Relaxed structures: amorphous Co50Fe36B7Ta7

A learned potential made each cell by melting and quenching, and DFT then relaxed it at 0 K.

A cell of the glass, with its volume free (7 B, 50 Co, 36 Fe and 7 Ta atoms), relaxed in r2SCAN:
100
Lattice="10.4458 0 0 0 10.4458 0 0 0 10.4458" pbc="T T T"
Co 8.549 3.142 0.121
Ta 5.331 5.95 0.218
Co 1.124 8.212 0.21
Fe 9.667 6.796 0.291
Co 7.338 7.496 0.372
Fe 6.987 9.795 0.533
B 5.067 10.422 0.588
Co 6.504 1.651 0.839
Co 1.551 5.906 0.805
Fe 3.085 9.888 0.802
Fe 9.327 9.091 0.948
Co 7.62 5.057 1.024
Fe 1.868 1.467 1.33
Co 0.952 3.572 1.267
Fe 3.297 4.206 1.325
Fe 4.97 8.268 1.431
Fe 4.224 1.848 1.465
Fe 9.965 1.737 1.745
B 2.508 8.03 1.664
Co 9.806 5.082 1.944
Fe 0.985 9.716 2.122
Co 8.34 0.253 2.334
Co 5.623 3.887 2.291
Co 7.921 2.834 2.388
Fe 3.551 6.429 2.373
Fe 8.524 7.101 2.45
Co 6.182 6.393 2.608
Fe 0.66 7.38 2.577
Co 4.772 10.262 2.576
Co 6.859 8.878 2.807
B 2.822 0.617 2.97
Co 1.528 5.095 3.049
Co 6.451 1.056 3.425
Fe 7.983 4.911 3.439
Fe 2.936 8.928 3.433
Fe 2.113 2.675 3.545
Co 10.264 3.462 3.661
Fe 9.369 9.034 3.73
Co 0.729 0.8 3.817
Co 4.347 1.907 3.934
Co 4.87 7.672 4.083
Ta 3.965 4.584 4.159
Fe 8.832 1.649 4.256
Co 6.595 2.98 4.596
Fe 2.375 6.682 4.584
Fe 7.401 7.462 4.645
Ta 9.948 6.284 4.671
Co 0.979 8.739 4.815
Co 5.044 9.919 4.858
Co 7.555 10.059 4.923
Fe 6.297 5.206 4.981
Fe 2.748 0.528 5.235
Fe 1.308 4.491 5.352
Fe 8.783 3.894 5.528
Co 9.809 10.442 5.67
Fe 3.065 2.913 5.949
Fe 3.257 8.428 5.987
Ta 0.402 2.199 6.229
B 4.944 3.998 6.187
Co 4.992 6.552 6.175
Ta 5.422 1.477 6.378
Fe 9.194 8.302 6.428
Co 8.022 1.615 6.512
Fe 7.76 6.042 6.66
Co 1.069 7.147 6.703
Ta 6.208 8.713 6.748
Fe 3.024 5.439 6.855
B 8.041 10.097 6.92
Co 6.875 3.702 6.963
Co 1.308 9.817 6.951
Fe 10.201 5.082 7.232
Co 4.183 10.013 7.404
Fe 2.55 1.336 7.784
Co 1.647 3.82 7.946
Co 4.253 3.14 7.989
Co 9.079 3.117 8.015
Fe 5.442 5.137 8.045
Fe 9.617 0.335 8.065
Fe 4.013 7.363 8.19
Co 6.668 0.303 8.428
Fe 9.072 6.837 8.459
Co 6.574 7.054 8.539
Co 0.123 8.603 8.625
Co 8.088 8.955 8.833
Co 6.845 2.501 8.935
Fe 1.376 6.441 8.9
Co 2.573 9.323 8.96
Co 7.7 4.944 9.065
Co 3.35 5.096 9.31
Co 4.486 0.977 9.402
Ta 0.409 2.252 9.529
Co 5.249 8.923 9.493
Co 10.103 4.743 9.725
B 2.401 0.832 9.833
Co 2.891 2.782 9.903
B 1.63 4.352 9.949
Co 8.641 0.862 10.16
Co 5.227 3.498 10.199
Co 0.596 10.394 10.163
Co 3.281 7.409 10.36

A cell of the glass, with its volume free (7 B, 50 Co, 36 Fe and 7 Ta atoms), relaxed in r2SCAN:
100
Lattice="10.4467 0 0 0 10.4467 0 0 0 10.4467" pbc="T T T"
Co 7.575 9.246 0.111
Co 9.214 0.776 0.288
Co 8.422 5.202 0.481
Co 6.364 6.803 0.506
Co 10.298 9.012 0.478
Fe 7.246 2.723 0.632
Fe 2.463 5.349 0.659
B 2.959 3.078 0.775
Co 2.204 8.874 1.065
Fe 3.173 0.575 1.185
Fe 4.972 2.264 1.214
B 4.499 6.081 1.279
Co 8.706 7.559 1.303
Co 9.717 3.006 1.419
Co 0.755 6.897 1.398
Ta 4.712 8.831 1.424
Co 6.14 4.635 1.563
Co 7.028 0.599 1.722
Ta 0.727 0.665 2.054
Fe 1.39 3.383 2.14
Fe 9.849 5.412 2.35
Co 9 9.84 2.334
B 1.64 5.368 2.642
Fe 2.887 7.087 2.636
Ta 3.844 4.403 2.72
Co 7.553 6.22 2.701
Fe 8.03 3.904 2.792
Co 5.324 6.646 2.944
Fe 0.614 8.626 2.976
Co 5.012 0.217 3.092
Co 3.212 1.977 3.067
Ta 6.891 8.748 3.084
Co 9.01 1.743 3.206
Ta 5.972 2.446 3.54
Co 2.593 9.89 3.507
Co 10.27 3.714 4.004
Co 9.076 7.782 3.98
Co 1.213 1.832 4.213
Fe 0.657 6.416 4.189
Co 4.432 8.575 4.197
Fe 7.448 0.506 4.392
Fe 6.269 4.868 4.387
B 2.352 7.967 4.474
Fe 2.007 4.504 4.645
Co 8.745 5.578 4.645
Co 9.76 10.338 4.563
Co 6.728 7.101 4.881
Fe 7.972 3.259 5.214
Co 4.195 3.576 5.165
Ta 4.115 6.318 5.261
Ta 3.752 1.071 5.385
Co 0.593 8.602 5.418
Co 5.793 9.842 5.682
Co 9.907 2.117 5.865
Fe 1.195 0.367 6.017
Fe 8.134 8.697 5.992
Co 1.764 6.722 6.196
Fe 3.049 9.119 6.199
Fe 10.166 4.665 6.255
Fe 6.192 1.818 6.404
Fe 1.871 2.876 6.397
Co 8.263 0.618 6.623
B 9.894 9.781 6.706
Fe 7.65 5.783 6.758
Fe 5.841 4.17 6.902
Fe 9.79 7.179 6.921
Co 5.851 7.59 6.879
Co 3.307 4.902 7.146
Co 4.057 2.751 7.525
Fe 8.218 3.043 7.539
B 4.671 9.04 7.478
Fe 4.816 0.516 7.946
Fe 3.321 7.445 7.866
Fe 1.075 8.934 7.937
Co 6.827 9.634 7.922
Fe 2.298 1.079 7.976
Co 0.353 3.273 8.105
Fe 1.121 5.71 8.161
Fe 10.126 1.025 8.253
Fe 5.234 6.003 8.409
Co 9.153 5.165 8.467
Co 9.15 9.295 8.587
Co 7.57 7.225 8.822
Co 7.644 1.065 8.99
Co 5.894 2.599 9.03
Co 2.442 3.748 9.061
B 3.094 5.708 9.051
Co 6.934 4.667 9.232
Fe 5.515 8.428 9.295
Fe 3.355 9.538 9.339
Fe 9.798 7.115 9.595
Co 3.634 1.808 9.738
Co 9.072 3.009 9.663
Co 1.662 7.392 9.718
Co 1.218 10.429 9.829
Fe 4.534 4.364 10.204
Co 5.585 0.326 10.274
Co 1.103 2.236 10.315
Fe 0.307 4.678 10.332
Co 3.877 7.128 10.256

A cell of the glass, with its volume free (7 B, 50 Co, 36 Fe and 7 Ta atoms), relaxed in r2SCAN:
100
Lattice="10.4603 0 0 0 10.4603 0 0 0 10.4603" pbc="T T T"
Co 0.662 3.251 0.061
Fe 10.025 8.673 0.209
Co 7.419 4.457 0.413
Co 2.366 1.166 0.555
Fe 7.551 8.177 0.64
Fe 4.887 8.072 0.784
Fe 3.251 3.375 1.198
Co 8.89 6.377 1.15
Co 6.166 10.102 1.345
Fe 4.712 1.494 1.447
Co 1.917 5.21 1.569
Co 10.068 4.466 1.678
Fe 2.555 7.591 1.684
Fe 7.152 1.812 1.814
Fe 9.518 1.899 1.849
Co 5.639 3.671 1.778
Fe 3.601 9.765 1.819
Fe 4.314 5.678 1.89
Co 6.571 6.184 1.873
Ta 1.026 10.161 2.145
Co 8.888 9.895 2.161
Fe 1.261 2.686 2.363
Co 7.946 4.216 2.642
Fe 0.356 7.483 2.646
Co 6.967 8.371 2.861
Co 3 1.228 3.177
Co 4.793 7.688 3.255
Co 3.434 4.045 3.498
Co 1.017 4.93 3.629
Fe 9.258 5.941 3.615
Fe 4.977 10.044 3.733
Co 7.298 0.093 3.813
Co 5.257 1.936 3.83
B 9.971 3.428 3.787
Co 2.735 6.454 3.754
Co 8.166 2.229 3.916
Fe 5.863 4.216 3.984
Fe 2.625 8.864 3.997
Fe 10.245 1.198 4.052
Co 6.896 6.316 4.199
Fe 8.811 8.292 4.403
Co 0.29 9.439 4.441
B 1.732 0.381 4.545
Ta 1.655 2.784 5.001
Co 8.158 4.322 4.997
Fe 4.663 6.173 5.159
Co 0.852 7.102 5.162
Fe 6.552 8.449 5.249
Co 3.505 0.743 5.582
Fe 10.365 5.007 5.607
Fe 6.715 2.358 5.68
Co 4.31 3.35 5.675
Co 2.459 5.092 5.776
Co 4.325 8.635 5.81
Co 5.888 0.215 5.851
Co 9.637 2.713 5.905
Co 8.375 6.613 6.048
B 2.881 7.143 6.022
Ta 8.577 0.344 6.118
Fe 0.747 0.689 6.436
Co 6.357 4.714 6.363
Fe 2.053 9.115 6.391
Co 10.094 8.652 6.524
B 5.783 9.033 7.224
Fe 2.823 2.44 7.312
Co 6.027 6.908 7.271
Co 7.891 8.561 7.321
Fe 8.748 4.656 7.356
Co 4.373 0.102 7.698
Fe 5.39 2.398 7.7
Co 7.815 2.616 7.711
Ta 4.122 5.068 7.742
Co 1.984 6.503 7.746
Ta 0.911 4.24 7.803
Fe 10.048 6.707 7.768
Co 6.881 0.337 8.127
Co 10.336 2.032 8.189
Ta 3.77 8.087 8.391
Co 9.565 10.038 8.385
Fe 2.138 0.268 8.52
Co 0.918 8.66 8.557
Fe 6.742 4.505 8.652
B 8.596 1.23 8.796
Fe 8.045 6.687 9.105
B 1.733 2.259 9.203
Fe 6.244 8.799 9.208
B 8.371 8.784 9.284
Co 3.845 2.142 9.441
Co 2.554 4.257 9.558
Co 9.379 4.717 9.561
Fe 5.732 6.401 9.799
Co 6.381 2.062 10.008
Fe 4.398 10.348 10.003
Co 4.937 4.107 10.058
Co 8.725 2.594 10.247
Ta 0.75 6.33 10.18
Co 3.356 6.342 10.153
Fe 0.183 0.738 10.271
Co 2.232 9.082 10.402
Fe 8.085 0.106 10.458

A cell of the glass, with its volume free (7 B, 50 Co, 36 Fe and 7 Ta atoms), relaxed in r2SCAN:
100
Lattice="10.4785 0 0 0 10.4785 0 0 0 10.4785" pbc="T T T"
Co 4.166 6.089 0.039
Co 3.858 3.766 0.199
Co 0.226 6.952 0.232
B 7.136 8.958 0.158
Co 5.916 2.344 0.34
Fe 1.721 5.004 0.305
Co 1.437 0.943 0.363
Fe 8.21 6.199 0.384
Co 10.308 2.86 0.526
Co 9.626 0.446 0.593
Fe 3.707 1.283 0.614
Co 8.983 8.496 0.725
Co 8.004 3.858 0.805
Co 2.852 9.457 0.865
Co 5.434 9.386 1.318
Fe 7.463 0.266 1.386
Fe 5.935 5.128 1.538
Co 10.078 5.11 1.543
B 8.763 2.016 1.601
Co 1.882 3.073 1.761
Co 1.941 6.958 1.823
Co 0.481 9.429 1.791
B 5.517 0.908 1.994
Fe 6.994 7.729 1.969
Fe 4.263 7.477 2.051
Co 4.376 2.811 2.26
Fe 3.551 4.982 2.271
Co 0.099 1.345 2.443
Fe 9.794 7.174 2.565
Co 2.294 0.957 2.739
Ta 6.886 2.664 2.814
Co 9.506 3.45 2.927
Fe 7.869 5.331 2.993
Co 8.883 9.536 2.961
Co 4.128 10.053 3.007
Co 1.296 4.895 3.221
Fe 2.054 8.949 3.223
Co 6.53 10.169 3.648
Co 5.659 6.448 3.694
Fe 8.685 1.249 3.847
Co 4.894 1.501 4.048
Fe 7.807 7.618 4.171
Fe 3.15 3.273 4.325
Co 5.48 4.099 4.35
Co 1.451 6.888 4.347
Fe 0.27 0.019 4.443
Fe 3.461 5.832 4.427
Fe 3.881 8.277 4.474
Fe 9.712 5.548 4.604
Ta 0.657 2.665 4.677
Co 10.003 8.285 4.694
Fe 2.767 0.612 4.947
Co 8.265 3.564 5.118
B 4.959 10.219 5.087
Co 7.224 5.739 5.526
Fe 8.005 9.769 5.517
Fe 6.876 1.632 5.567
Fe 1.635 8.887 5.616
B 5.131 5.814 5.742
Fe 1.478 4.937 5.946
Ta 5.824 8.058 5.981
Fe 9.465 1.432 6.205
Fe 4.55 1.832 6.337
Co 3.809 4.372 6.397
Co 8.528 7.434 6.432
Co 0.395 7.059 6.528
Co 3.618 9.607 6.551
Fe 3.125 6.866 6.709
Co 1.183 0.575 6.803
Co 2.418 2.602 6.863
Ta 6.159 3.943 6.903
Co 9.485 5.2 6.964
Fe 9.895 9.374 7.101
Co 5.745 10.356 7.132
Co 0.278 3.239 7.293
Co 7.925 0.559 7.607
Fe 8.412 3.102 7.731
Co 5.322 6.234 7.828
Co 1.839 8.516 7.846
Fe 7.15 8.517 8.106
Fe 7.617 5.889 8.26
Co 6.316 2.012 8.354
Co 4.374 8.361 8.405
Fe 1.025 6.03 8.511
Fe 3.265 4.958 8.571
Ta 2.89 0.362 8.661
Co 10.306 1.082 8.707
Fe 4.17 2.589 8.728
Co 9.402 7.414 8.724
B 9.913 2.954 9.124
Fe 1.685 2.889 9.378
Fe 8.531 9.851 9.385
Co 9.694 4.854 9.513
Fe 6.19 4.385 9.596
Ta 5.611 10.323 9.608
Ta 0.609 9.26 9.749
Co 2.524 7.443 9.789
Co 8.085 1.881 9.913
Co 6.086 7.263 10.115
B 4.299 8.324 10.43
